Relaxed structures: amorphous SiO2/HfO2 with an oxide layer of 50% Pr and 50% Ta

Each slab has the added oxide between SiO2 below and HfO2 above. Learned potentials melted, quenched and relaxed it. DFT then relaxed only its middle, for up to 12 steps.

A slab (Hf24O112Pr4Si24Ta4), relaxed in r2SCAN:
168
Lattice="10.5 0 0 0 10.5 0 0 0 30" pbc="T T F"
O 1.223 1.496 5.509
O 0.797 4.043 5.502
O 8.543 4.627 5.478
O 10.306 6.548 5.5
O 5.775 4.204 5.739
O 3.434 2.932 5.793
O 0.224 9.252 5.838
Si 10.056 5 5.982
Si 1.808 2.898 6.118
Si 1.114 0.074 6.29
Si 7.151 4.893 6.302
O 6.842 6.506 6.334
O 2.092 7.518 6.33
O 2.669 10.062 6.343
Si 0.482 7.724 6.382
O 4.549 8.046 6.64
Si 4.738 3.371 6.696
Si 3.081 8.616 6.978
Si 5.918 7.465 7.271
O 5.706 2.26 7.466
O 10.038 4.964 7.613
O 0.391 0.531 7.658
O 7.397 4.171 7.748
O 8.363 1.619 7.843
O 1.788 3.089 7.755
O 6.677 8.809 7.753
O 4.088 4.281 7.892
O 0.072 7.45 7.957
Si 7.131 2.637 8.233
Si 9.507 0.617 8.466
O 2.691 8.867 8.543
Si 2.647 4.184 8.628
O 1.87 5.605 8.617
Si 0.286 5.98 8.638
O 5.611 6.534 8.563
O 8.942 9.605 8.57
Si 7.537 9.067 9.098
O 8.029 7.662 9.713
O 9.901 1.273 9.876
O 7.035 2.679 9.865
Si 6.087 6.026 10.012
Si 2.763 8.751 10.141
O 2.169 3.786 10.181
O 10.456 5.646 10.193
O 7.57 5.299 10.296
O 6.679 9.745 10.312
O 5.349 4.634 10.517
O 4.239 9.117 10.628
O 2.392 7.292 10.76
O 1.732 9.807 10.788
Si 6.82 3.918 10.924
Si 0.897 4.449 10.975
O 5.902 7.201 11.119
Si 5.675 8.827 11.256
Si 10.049 1.82 11.368
O 10.173 3.461 11.369
Pr 8.688 6.957 11.73
O 0.995 1.501 11.982
Si 1.934 0.22 12.114
O 3.466 0.732 12.083
O 1.435 5.308 12.24
Si 1.708 6.926 12.192
O 8.899 1.145 12.252
O 7.31 3.78 12.416
O 0.321 7.713 12.362
O 5.939 9.041 12.816
O 5.965 1.266 12.938
Si 4.384 1.323 13.262
O 4.913 5.476 13.255
O 8.609 9.116 13.307
O 3.924 2.89 13.437
O 2.785 7.263 13.385
O 1.456 9.954 13.464
Ta 7.622 0.638 13.638
O 7.711 6.551 13.875
Si 3.931 6.44 14.15
Ta 10.367 9.059 14.145
Si 4.502 4.17 14.207
Hf 6.723 8.125 14.532
O 3.991 0.455 14.563
O 8.118 1.966 14.734
Pr 8.097 4.291 14.674
O 3.309 5.124 14.959
O 0.113 7.469 14.978
O 7.05 10.07 15.123
O 5.716 3.759 15.177
O 4.808 7.347 15.173
O 1.668 2.06 15.443
O 9.796 10.08 15.541
O 10.448 4.32 15.792
Ta 2.932 0.821 16.114
O 6.938 7.894 16.519
O 2.25 9.659 16.608
Pr 1.26 6.576 16.711
O 4.421 1.719 16.841
Ta 0.954 3.211 16.869
O 7.656 4.009 16.986
Hf 5.79 3.125 17.202
O 2.159 4.453 17.45
Hf 5.375 6.908 17.424
Pr 8.23 9.936 17.356
O 4.819 4.957 17.509
O 2.072 1.491 17.897
O 0.282 8.283 17.948
O 6.962 1.446 17.964
O 3.302 6.989 18.125
O 10.197 3.15 18.308
O 10.157 5.872 18.292
O 10.073 0.464 18.39
O 6.976 6.077 18.461
Hf 1.324 9.939 18.501
Hf 8.588 4.71 18.631
O 5.454 8.204 19.02
O 5.14 3.082 19.214
Hf 3.442 4.894 19.2
O 3.272 9.881 19.192
O 8.545 8.445 19.442
Hf 10.329 7.311 19.745
Hf 3.298 1.528 19.765
O 2.523 3.328 19.837
Hf 10 1.8 19.857
Hf 6.71 1.862 19.91
O 8.291 3.236 19.944
Hf 7.014 7.364 19.974
Hf 3.3 7.927 19.961
O 1.86 6.107 20.163
O 1.368 8.615 20.16
O 1.368 0.856 20.338
O 4.762 6.034 20.35
O 5.098 0.741 20.44
O 8.403 0.701 20.399
O 8.62 5.993 20.401
O 3.266 1.935 22.011
O 6.772 1.936 22.011
O 10.26 1.939 22.016
O 3.276 7.19 22.016
O 6.771 7.189 22.02
O 10.27 7.191 22.025
O 3.27 4.662 22.201
O 6.77 4.661 22.21
O 10.267 4.665 22.214
O 3.266 9.91 22.21
O 6.77 9.908 22.212
O 10.265 9.911 22.217
Hf 1.516 0.528 22.499
Hf 5.019 0.524 22.493
Hf 8.516 0.528 22.5
Hf 1.521 5.781 22.5
Hf 5.02 5.779 22.498
Hf 8.518 5.78 22.506
Hf 3.268 3.193 23.592
Hf 6.767 3.188 23.597
Hf 10.266 3.192 23.6
Hf 3.269 8.441 23.603
Hf 6.768 8.441 23.606
Hf 10.267 8.444 23.61
O 1.516 1.9 23.967
O 5.019 1.896 23.962
O 8.514 1.897 23.973
O 1.521 4.341 24.022
O 5.015 4.338 24.023
O 8.516 4.339 24.03
O 1.526 7.149 23.975
O 5.019 7.146 23.976
O 8.517 7.148 23.982
O 1.517 9.592 24.03
O 5.017 9.59 24.026
O 8.516 9.592 24.034

A slab (Hf24O112Pr4Si24Ta4), relaxed in r2SCAN:
168
Lattice="10.5 0 0 0 10.5 0 0 0 30" pbc="T T F"
O 5.078 5.465 5.444
O 4.267 8.167 5.391
O 4.216 2.88 5.519
O 3.462 0.288 5.633
O 9.48 2.924 5.831
O 1.594 2.156 5.913
O 6.843 3.628 5.883
O 1.657 8.867 6.029
Si 5.261 3.991 6.144
Si 5.203 6.975 6.07
Si 3.259 9.254 6.141
Si 3.172 1.799 6.19
O 6.788 7.422 6.172
O 10.28 0.239 6.266
O 8.656 5.58 6.353
O 9.494 8.159 6.402
Si 0.085 1.847 6.462
Si 8.335 3.964 6.458
Si 8.275 7.118 6.834
Si 0.212 9.227 6.753
O 4.516 6.729 7.509
O 3.715 9.208 7.711
O 3.427 1.845 7.801
O 4.916 3.97 7.756
O 8.313 3.641 8.038
O 0.013 2.103 8.063
O 0.502 9.185 8.371
O 8.092 7.309 8.454
Si 3.869 7.798 8.509
Si 4.4 2.756 8.729
Si 9.313 2.744 8.932
O 2.362 7.375 8.937
O 5.733 1.923 9.124
O 8.535 1.403 9.505
Si 1.061 8.217 9.524
O 4.91 8.235 9.702
Si 8.825 7.559 9.849
O 8.908 9.165 9.811
O 10.411 7.085 9.899
O 3.785 2.72 10.225
O 9.909 3.555 10.207
Si 8.371 0.069 10.373
Si 5.025 1.633 10.617
O 6.816 10.207 10.64
O 4.405 0.145 10.769
Si 5.397 9.342 10.8
O 1.124 9.166 10.868
O 7.958 6.902 11.033
O 9.299 0.174 11.722
Si 10.284 3.81 11.78
O 5.844 2.206 11.873
O 1.429 4.256 11.898
O 6.839 4.633 12.057
O 3.128 7.349 12.052
Si 0.132 9.751 12.076
O 9.474 5.223 12.21
O 5.599 8.63 12.216
O 4.176 4.195 12.321
Si 7.914 5.833 12.294
Si 5.675 3.651 12.638
O 10.001 2.707 12.838
Si 2.724 3.679 12.828
Pr 1.071 6.659 12.813
O 10.005 8.465 12.81
O 2.739 2.068 12.971
O 1.013 0.163 13.073
O 3.576 9.995 13.434
Ta 4.045 8.057 13.499
O 7.527 6.643 13.62
Si 2.482 0.611 13.703
Pr 7.715 9.092 13.779
O 5.814 3.321 14.203
O 2.46 4.451 14.226
O 4.76 6.345 14.209
O 2.444 7.768 14.616
O 5.564 8.608 14.747
O 0.118 6.41 14.88
Pr 10.413 1.959 14.986
O 8.513 0.297 15.12
O 2.207 0.853 15.269
O 8.08 2.764 15.443
Ta 6.155 6.766 15.43
Si 6.644 3.479 15.586
Si 2.429 4.196 15.895
O 6.734 5.034 15.936
O 7.677 7.902 15.867
O 1.026 3.525 16.148
Ta 1.239 7.091 16.097
O 3.718 3.416 16.457
O 2.509 5.743 16.51
O 1.102 9.026 16.491
Ta 7.788 1.154 16.718
O 6.197 10.498 16.799
O 6.138 2.566 16.854
Pr 3.095 10.165 17.142
O 5.431 7.242 17.206
O 9.643 1.832 17.263
O 8.612 9.92 17.542
O 0.016 7.063 17.612
Hf 6.896 8.792 17.561
Hf 10.357 9.179 18.09
Hf 4.553 3.059 18.274
O 5.643 4.732 18.623
O 2.965 7.848 18.641
O 3.567 1.302 18.708
O 7.777 1.488 18.713
O 1.264 10.487 18.695
O 8.144 7.631 18.757
O 0.271 4.443 18.875
O 3.159 4.505 18.898
Hf 9.517 2.809 19.034
O 8.319 4.518 18.953
Hf 4.285 6.261 18.982
Hf 9.701 6.161 19.308
O 6.162 9.486 19.446
O 0.047 8.316 19.855
O 5.778 2.644 20.089
O 0.644 2.365 20.169
Hf 2.198 1.031 20.276
Hf 1.742 4.319 20.337
Hf 6.85 4.486 20.283
O 5.804 6.526 20.297
Hf 6.963 0.956 20.396
Hf 1.916 7.885 20.432
Hf 7.196 8.03 20.493
O 0.715 6.099 20.638
O 3.191 6.245 20.804
O 8.303 2.661 20.85
O 3.054 2.758 20.935
O 8.335 6.218 20.913
O 2.861 9.692 20.901
O 8.191 9.812 20.948
O 1.868 0.973 22.533
O 7.118 0.97 22.533
O 1.868 4.471 22.535
O 7.116 4.472 22.535
O 1.868 7.972 22.532
O 7.118 7.968 22.532
O 4.396 0.972 22.734
O 9.648 0.969 22.733
O 4.396 4.475 22.733
O 9.646 4.466 22.734
O 4.397 7.972 22.731
O 9.647 7.97 22.73
Hf 3.285 2.723 23.017
Hf 8.535 2.718 23.019
Hf 3.285 6.224 23.018
Hf 8.536 6.219 23.017
Hf 3.285 9.721 23.018
Hf 8.536 9.72 23.017
Hf 0.624 0.967 24.12
Hf 5.871 0.97 24.12
Hf 0.622 4.467 24.12
Hf 5.87 4.472 24.121
Hf 0.621 7.968 24.119
Hf 5.873 7.97 24.119
O 1.919 2.719 24.491
O 4.725 2.724 24.546
O 7.166 2.72 24.489
O 9.978 2.717 24.545
O 1.919 6.222 24.491
O 4.728 6.224 24.544
O 7.17 6.223 24.492
O 9.979 6.218 24.542
O 1.919 9.72 24.491
O 4.727 9.72 24.544
O 7.168 9.723 24.489
O 9.978 9.718 24.544

A slab (Hf24O112Pr4Si24Ta4), relaxed in r2SCAN:
168
Lattice="10.5 0 0 0 10.5 0 0 0 30" pbc="T T F"
O 6.141 0.869 5.368
O 5.346 5.989 5.546
O 4.824 8.987 5.489
O 6.362 3.542 5.595
O 8.602 1.873 5.655
O 3.577 0.885 5.989
Si 7.016 2.098 5.995
Si 4.957 0.007 6.096
O 0.947 1.643 6.129
O 10.083 3.88 6.118
O 1.465 5.712 6.223
O 9.335 6.486 6.179
Si 5.143 7.518 6.156
Si 9.977 2.309 6.464
Si 5.979 4.816 6.525
O 6.708 7.78 6.636
Si 10.425 5.354 6.675
Si 2.174 0.802 6.809
O 1.809 9.721 6.781
O 3.753 7.246 7.019
Si 7.979 6.825 7.055
O 7.331 5.355 7.244
Si 2.366 6.455 7.373
O 6.782 2.084 7.608
O 5.356 10.391 7.694
O 5.014 4.557 7.805
O 1.222 7.476 7.919
O 9.706 1.882 8.011
Si 1.21 9.049 8.128
O 10.347 5.186 8.29
O 2.41 1.189 8.405
O 8.545 7.534 8.374
O 10.334 9.829 8.404
Si 6.513 0.741 8.465
O 2.702 5.34 8.5
O 7.905 10.429 8.483
Si 9.359 0.531 8.845
Si 4.13 4.897 9.121
Si 9.416 6.338 9.291
O 2.196 9.305 9.391
Si 2.575 0.321 9.778
O 6.262 1.202 9.974
O 4.642 6.141 10.021
O 4.043 3.584 10.106
O 8.59 5.348 10.21
O 10.178 7.39 10.32
O 9.494 1.034 10.39
O 3.988 0.247 10.518
O 1.561 0.956 10.838
Si 5.341 0.739 11.199
Si 0.142 0.615 11.528
Pr 9.404 3.605 11.451
Si 9.646 8.177 11.644
Si 4.398 3.485 11.702
Si 4.731 6.218 11.651
O 8.053 8.513 11.67
O 10.489 9.548 11.781
O 5.64 7.489 11.967
O 5.091 2.058 12.13
O 5.36 4.744 12.069
O 6.008 10.118 12.128
O 3.293 6.242 12.414
Si 6.647 8.638 12.472
O 7.799 3.038 12.635
O 3.076 3.564 12.627
O 10.494 1.675 12.694
O 0.623 4.907 12.904
O 9.961 7.327 12.96
Ta 2.499 5.01 13.771
Si 10.492 6.121 13.84
O 6.686 8.531 14.07
Pr 6.843 2.104 14.389
O 8.3 0.338 14.488
O 9.23 5.534 14.629
O 1.376 6.457 14.656
O 4.181 5.562 14.808
O 0.662 9.895 14.943
Pr 0.048 1.622 15.006
O 1.981 3.647 15.088
O 6.806 4.611 15.201
O 8.772 3.049 15.49
Hf 7.485 9.446 15.618
Si 8.42 4.603 15.669
Si 5.295 4.844 15.799
O 9.078 8.22 16.018
O 4.698 3.399 16.192
O 6.465 0.659 16.377
Pr 3.773 7.563 16.501
Ta 0.058 9.232 16.521
O 1.875 1.388 16.755
Hf 2.745 3.332 16.943
O 5.783 8.801 16.887
O 9.596 0.297 16.986
O 5.512 5.914 16.988
O 8.747 5.095 17.151
O 2.776 5.401 17.219
O 2.042 9.226 17.161
Hf 6.01 10.399 18.136
Ta 2.332 0.327 18.331
O 3.567 1.938 18.485
O 1.361 3.697 18.473
O 7.792 9.485 18.546
O 10.387 9.058 18.566
O 4.052 9.96 18.6
O 7.668 1.415 18.84
O 7.496 6.955 18.837
O 3.928 7.165 18.823
O 0.573 1.077 19.044
Hf 9.048 5.635 19.016
Hf 5.729 5.905 19.009
O 0.471 6.455 18.959
Ta 9.265 0.229 19.119
Hf 2.321 5.53 19.203
O 4.281 4.529 19.353
O 7.078 4.477 19.423
O 2.093 9.464 19.997
O 9.464 3.993 20.083
Hf 0.67 2.843 20.245
O 5.809 9.466 20.233
Hf 3.878 2.843 20.347
Hf 7.618 2.797 20.295
Hf 0.483 8.115 20.269
Hf 7.497 8.331 20.314
Hf 3.938 8.55 20.287
O 9.233 9.524 20.645
O 9.313 1.592 20.746
O 5.732 2.045 20.733
O 2.187 4.175 20.74
O 2.324 1.605 20.808
O 9.206 6.927 20.769
O 2.272 7.021 20.78
O 5.73 6.957 20.779
O 0.51 2.873 22.435
O 4.004 2.875 22.433
O 7.512 2.872 22.432
O 0.509 8.122 22.43
O 4.004 8.124 22.43
O 7.512 8.122 22.428
O 0.513 0.346 22.625
O 4.012 0.349 22.624
O 7.513 0.347 22.626
O 0.515 5.594 22.626
O 4.012 5.598 22.625
O 7.514 5.596 22.62
Hf 2.262 1.466 22.918
Hf 5.763 1.464 22.916
Hf 9.264 1.464 22.918
Hf 2.262 6.715 22.916
Hf 5.764 6.714 22.911
Hf 9.264 6.713 22.913
Hf 0.513 4.129 24.019
Hf 4.012 4.132 24.017
Hf 7.514 4.13 24.013
Hf 0.512 9.377 24.015
Hf 4.011 9.381 24.014
Hf 7.513 9.376 24.013
O 2.263 0.03 24.444
O 5.762 0.028 24.443
O 9.263 0.027 24.445
O 2.261 2.839 24.39
O 5.761 2.84 24.384
O 9.263 2.837 24.388
O 2.265 5.281 24.446
O 5.765 5.28 24.44
O 9.261 5.279 24.442
O 2.26 8.088 24.386
O 5.762 8.088 24.379
O 9.262 8.085 24.383

A slab (Hf24O112Pr4Si24Ta4), relaxed in r2SCAN:
168
Lattice="10.5 0 0 0 10.5 0 0 0 30" pbc="T T F"
O 1.266 4.502 5.394
O 0.423 7.21 5.503
O 9.204 5.132 5.572
O 2.024 1.841 5.72
O 6.231 4.824 5.759
O 7.524 7.031 5.828
O 1.295 9.807 5.788
O 9.134 9.117 5.943
O 6.347 9.361 5.909
Si 0.225 5.643 5.959
O 3.734 3.728 6.104
Si 2.143 3.384 6.223
Si 7.704 5.474 6.166
Si 0.193 8.676 6.228
O 3.873 10.435 6.312
Si 7.675 8.526 6.39
Si 2.305 0.413 6.453
Si 4.957 4.532 6.788
Si 5.14 9.681 6.985
O 4.251 5.845 7.426
O 0.579 5.734 7.553
O 7.866 5.01 7.714
O 4.654 8.32 7.724
O 1.551 3.405 7.765
O 0.396 8.59 7.819
O 2.048 0.667 8.037
O 5.615 3.677 8.005
O 7.579 8.41 8.015
O 5.914 10.472 8.186
O 7.849 2.363 8.454
Si 7.139 3.821 8.534
Si 4.088 7.032 8.514
Si 1.022 4.642 8.677
O 10.342 1.275 8.834
O 2.556 7.418 8.864
Si 7.001 9.549 9.009
Si 1.189 8.236 9.168
Si 1.232 0.663 9.413
Si 8.848 1.453 9.363
O 8.269 10.465 9.389
O 10.199 4.627 9.649
O 2.213 4.874 9.761
O 4.93 6.657 9.836
O 1.297 9.623 9.967
O 7.162 4.249 10.078
O 0.183 7.261 10.054
O 6.282 9.293 10.444
O 1.756 1.536 10.639
Si 10.201 5.869 10.724
O 9.056 2.078 10.85
Si 2.23 4.875 11.409
O 8.731 5.938 11.434
Si 4.852 6.447 11.442
Si 7.464 4.884 11.506
O 6.798 1.2 11.688
O 3.463 5.779 11.847
Si 6.765 10.053 11.828
O 0.796 5.53 11.882
O 6.133 5.618 11.985
Si 8.09 2.065 12.127
O 2.443 3.475 12.098
Si 2.029 1.909 12.213
O 4.878 7.817 12.229
O 8.152 9.393 12.208
O 7.793 3.643 12.531
O 3.182 1.117 12.936
O 0.667 1.903 13.099
O 5.731 9.957 13.12
O 8.705 1.508 13.514
Si 5.335 8.44 13.629
Pr 9.162 8.176 13.727
O 0.073 9.915 13.783
Si 10.243 0.942 14.046
O 6.686 7.794 14.254
O 4.081 8.509 14.612
O 8.393 5.862 14.743
Pr 4.429 1.11 14.777
O 5.71 3.117 14.886
Pr 8.321 3.405 15.281
O 5.151 6.064 15.547
O 10.109 1.461 15.569
O 8.536 9.544 15.552
Ta 6.941 6.46 15.795
O 2.892 4.741 15.948
O 5.639 9.86 16.121
Hf 4.918 4.121 16.326
O 10.465 3.876 16.432
O 2.9 10.236 16.361
Ta 3.916 8.794 16.533
O 7.26 1.534 16.607
O 3.811 2.359 16.681
O 6.96 4.756 16.693
Ta 7.377 10.165 16.75
Ta 1.401 4.925 16.98
O 0.278 6.507 16.992
O 2.946 7.33 17.177
O 7.166 7.785 17.208
Pr 0.018 1.857 17.825
O 1.808 3.398 18.264
O 5.342 3.449 18.425
O 4.623 8.793 18.432
O 8.187 0.148 18.493
Hf 3.499 2.013 18.613
O 1.907 0.748 18.743
O 8.623 2.929 18.671
O 5.192 0.814 18.756
O 1.779 5.731 18.849
O 8.672 5.717 18.844
O 5.21 6.178 18.92
Hf 10.453 6.907 18.916
Hf 6.87 2.042 18.955
Hf 7.124 7.059 19.175
Hf 3.35 7.248 19.197
O 1.364 8.31 19.322
O 9.006 8.206 19.384
O 3.5 3.329 20.245
Hf 5.069 9.886 20.238
Hf 1.702 4.329 20.347
Hf 8.777 4.292 20.279
Hf 5.19 4.598 20.255
O 6.727 8.656 20.322
Hf 8.519 9.86 20.346
Hf 1.799 9.995 20.307
O 0.035 3.271 20.374
O 6.877 3.357 20.49
O 3.479 8.658 20.644
O 10.37 0.202 20.658
O 6.945 0.703 20.718
O 10.487 5.839 20.731
O 3.48 0.681 20.781
O 3.435 5.837 20.785
O 6.955 5.84 20.802
O 1.688 4.688 22.42
O 5.192 4.68 22.423
O 8.688 4.683 22.42
O 1.683 9.934 22.42
O 5.19 9.93 22.425
O 8.68 9.934 22.424
O 1.689 1.958 22.622
O 5.189 1.955 22.629
O 8.687 1.959 22.624
O 1.687 7.21 22.606
O 5.185 7.204 22.614
O 8.684 7.208 22.61
Hf 3.436 0.844 22.916
Hf 6.937 0.841 22.917
Hf 10.436 0.844 22.91
Hf 3.434 6.091 22.904
Hf 6.936 6.089 22.904
Hf 10.435 6.093 22.898
Hf 1.689 3.43 24.006
Hf 5.19 3.426 24.011
Hf 8.69 3.429 24.008
Hf 1.685 8.674 23.999
Hf 5.187 8.672 24.004
Hf 8.685 8.672 24.002
O 3.438 2.278 24.442
O 6.94 2.276 24.445
O 10.44 2.278 24.437
O 3.436 4.717 24.376
O 6.94 4.716 24.378
O 10.438 4.719 24.371
O 3.433 7.522 24.43
O 6.935 7.52 24.43
O 10.436 7.523 24.426
O 3.431 9.962 24.378
O 6.934 9.96 24.384
O 10.431 9.963 24.375

A slab (Hf24O112Pr4Si24Ta4), relaxed in r2SCAN:
168
Lattice="10.5 0 0 0 10.5 0 0 0 30" pbc="T T F"
O 4.432 2.27 5.347
O 1.666 3.479 5.464
O 6.175 0.134 5.633
O 9.395 3.806 5.691
O 7.003 2.709 5.765
O 8.606 9.774 6.016
Si 5.783 1.675 6.074
Si 3.135 2.977 6.08
O 7.207 5.324 6.307
O 6.801 7.912 6.289
O 0.163 8.031 6.339
Si 0.353 3.848 6.416
Si 7.929 3.869 6.418
Si 7.053 9.508 6.459
O 0.58 0.2 6.573
O 3.737 4.37 6.645
O 2.503 6.864 6.792
Si 10.016 9.482 6.756
O 0.433 5.36 7.032
O 2.725 1.775 7.086
Si 6.63 6.561 7.194
Si 0.928 6.899 7.245
Si 3.577 5.791 7.391
O 5.041 6.431 7.483
Si 1.262 1.297 7.575
O 0.365 2.667 7.562
O 5.627 1.62 7.709
O 8.175 3.65 8.005
O 6.676 9.743 8.032
O 9.646 9.429 8.324
O 7.392 6.573 8.639
Si 6.426 0.661 8.767
O 2.892 5.455 8.823
O 0.65 7.372 8.8
O 1.536 0.612 9.004
O 7.923 1.244 9.029
Si 8.287 2.787 9.349
Si 10.158 8.47 9.524
O 5.577 0.659 10.091
O 9.655 3.044 10.23
Si 7.894 6.559 10.206
Si 3.099 4.802 10.268
O 8.873 7.858 10.31
O 7.075 3.256 10.35
Si 1.582 0.023 10.477
O 2.573 3.286 10.494
O 4.7 4.879 10.517
O 0.461 9.354 10.631
O 3.076 9.95 10.587
O 8.9 5.396 10.78
O 6.626 6.483 11.241
O 2.265 5.662 11.352
Si 9.52 4.085 11.509
O 1.431 1.214 11.571
O 3.681 7.739 11.608
Si 5.346 0.814 11.669
Si 2.581 2.34 11.827
Si 5.506 5.421 11.814
O 4.074 1.754 11.978
Si 7.047 3.023 11.953
Si 3.658 9.295 11.951
O 5.185 9.82 12.204
O 6.612 1.54 12.367
O 8.518 3.294 12.548
Si 3.036 6.537 12.472
O 6.176 4.181 12.604
O 0.185 4.46 12.567
O 4.397 5.78 12.925
O 2.251 3.1 13.227
O 2.819 9.685 13.231
O 2.169 6.958 13.725
Si 0.843 3.621 13.861
O 10.4 2.431 14.361
O 5.677 7.565 14.455
Pr 10.486 7.096 14.64
O 8.462 5.582 14.732
O 1.035 4.691 15.12
O 8.431 8.249 15.112
Pr 3.448 8.678 15.113
O 7.978 0.781 15.187
Ta 7.157 6.921 15.264
O 1.118 9.01 15.394
Pr 8.361 3.32 15.54
Pr 10.253 0.308 15.669
O 6.03 4.827 15.707
O 5.001 10.443 15.718
Ta 6.612 0.412 16.411
O 3.392 6.428 16.496
O 6.711 2.21 17.045
O 9.959 2.357 16.978
Hf 1.763 5.249 16.987
O 0.169 6.651 16.972
Ta 4.94 5.336 17.061
O 6.478 6.868 17.087
O 3.438 3.967 17.209
O 9.756 9.272 17.492
O 7.096 9.598 17.636
Ta 10.346 7.942 18.486
O 1.281 3.972 18.55
O 5.524 4.249 18.558
O 8.454 4.025 18.659
O 1.515 1.391 18.772
O 1.811 6.45 18.784
O 4.802 6.599 18.828
O 1.593 8.992 18.781
O 4.776 9.134 18.822
O 4.897 1.582 18.872
Hf 3.133 2.645 18.94
Hf 10.131 2.642 18.928
O 8.569 7.135 18.933
Hf 6.562 7.989 18.855
O 8.447 1.395 18.977
Hf 6.823 2.695 19.116
Hf 3.217 7.942 19.372
O 10.076 9.342 20.162
Hf 1.412 0.005 20.294
Hf 4.935 0.102 20.313
O 3.301 4.13 20.264
Hf 8.543 5.398 20.253
O 6.814 9.42 20.337
Hf 8.491 0.032 20.411
Hf 1.407 5.231 20.368
Hf 5.105 5.261 20.391
O 10.188 4.112 20.503
O 3.182 1.434 20.745
O 6.819 4.138 20.656
O 10.359 6.622 20.699
O 6.673 6.691 20.667
O 3.179 9.425 20.737
O 6.652 1.421 20.8
O 10.288 1.364 20.774
O 3.255 6.622 20.889
O 1.487 0.263 22.444
O 4.989 0.267 22.444
O 8.495 0.263 22.445
O 1.486 5.513 22.445
O 4.985 5.515 22.443
O 8.495 5.514 22.445
O 1.487 2.791 22.64
O 4.984 2.794 22.637
O 8.484 2.791 22.642
O 1.483 8.041 22.644
O 4.983 8.043 22.64
O 8.481 8.04 22.643
Hf 3.235 1.679 22.928
Hf 6.733 1.681 22.929
Hf 10.236 1.678 22.928
Hf 3.232 6.93 22.93
Hf 6.732 6.93 22.931
Hf 10.233 6.928 22.931
Hf 1.486 4.264 24.029
Hf 4.984 4.265 24.028
Hf 8.488 4.265 24.029
Hf 1.484 9.515 24.03
Hf 4.984 9.516 24.029
Hf 8.484 9.514 24.03
O 3.234 0.31 24.4
O 6.736 0.31 24.399
O 10.236 0.308 24.402
O 3.234 5.561 24.402
O 6.735 5.559 24.4
O 10.237 5.559 24.404
O 3.236 3.119 24.454
O 6.732 3.12 24.453
O 10.236 3.118 24.452
O 3.235 8.37 24.455
O 6.73 8.368 24.457
O 10.232 8.368 24.454
